Relaxed structures: R-3m Bi2Te3(0001) on R-3c Ga2O3(0001)

4 cells of Bi2Te3(0001) on 3 of Ga2O3(0001), with [11-20] along [10-10]; the film is strained by −1.7% and −1.7% in the plane and +2.0% along its normal. The learned potential PET-MAD placed the film on the substrate, for up to three pairs of terminations. DFT then relaxed up to 6 Å on each side of the interface, with the rest of the substrate held and the rest of the film rigid, and the same atoms of each slab alone.

The strained slab of R-3m Bi2Te3(0001) alone (24 Bi and 36 Te atoms), relaxed in r2SCAN+rVV10:
60
Lattice="0 8.6351 0 -7.4782 -4.3175 0 0 0 43.2" pbc="T T F"
Te -4.976 -1.426 7.022
Te -1.236 0.733 7.022
Te -4.976 2.892 7.022
Te -1.236 5.051 7.022
Bi -7.468 -1.427 8.768
Bi -3.729 0.732 8.768
Bi -7.468 2.891 8.768
Bi -3.729 5.05 8.768
Te -6.223 -3.586 10.864
Te -2.484 -1.427 10.864
Te -6.223 0.732 10.864
Te -2.484 2.891 10.864
Bi -4.977 -1.427 12.935
Bi -1.238 0.731 12.935
Bi -4.977 2.89 12.935
Bi -1.238 5.049 12.935
Te -7.471 -1.43 14.695
Te -3.731 0.729 14.695
Te -7.471 2.888 14.695
Te -3.731 5.046 14.695
Te -6.223 -3.586 17.767
Te -2.484 -1.428 17.767
Te -6.223 0.731 17.767
Te -2.484 2.89 17.767
Bi -4.975 -1.426 19.524
Bi -1.236 0.733 19.524
Bi -4.975 2.891 19.524
Bi -1.236 5.05 19.524
Te -7.467 -1.428 21.599
Te -3.728 0.73 21.599
Te -7.467 2.889 21.599
Te -3.728 5.048 21.599
Bi -6.223 -3.586 23.674
Bi -2.484 -1.427 23.674
Bi -6.223 0.731 23.674
Bi -2.484 2.89 23.674
Te -4.978 -1.43 25.433
Te -1.239 0.729 25.433
Te -4.978 2.888 25.433
Te -1.239 5.046 25.433
Te -7.469 -1.428 28.506
Te -3.73 0.731 28.506
Te -7.469 2.89 28.506
Te -3.73 5.049 28.506
Bi -6.221 -3.585 30.263
Bi -2.482 -1.426 30.263
Bi -6.221 0.733 30.263
Bi -2.482 2.891 30.263
Te -4.972 -1.427 32.334
Te -1.233 0.732 32.334
Te -4.972 2.891 32.334
Te -1.233 5.05 32.334
Bi -7.464 -1.426 34.431
Bi -3.725 0.733 34.431
Bi -7.464 2.892 34.431
Bi -3.725 5.051 34.431
Te -6.218 -3.587 36.178
Te -2.479 -1.428 36.178
Te -6.218 0.73 36.178
Te -2.479 2.889 36.178
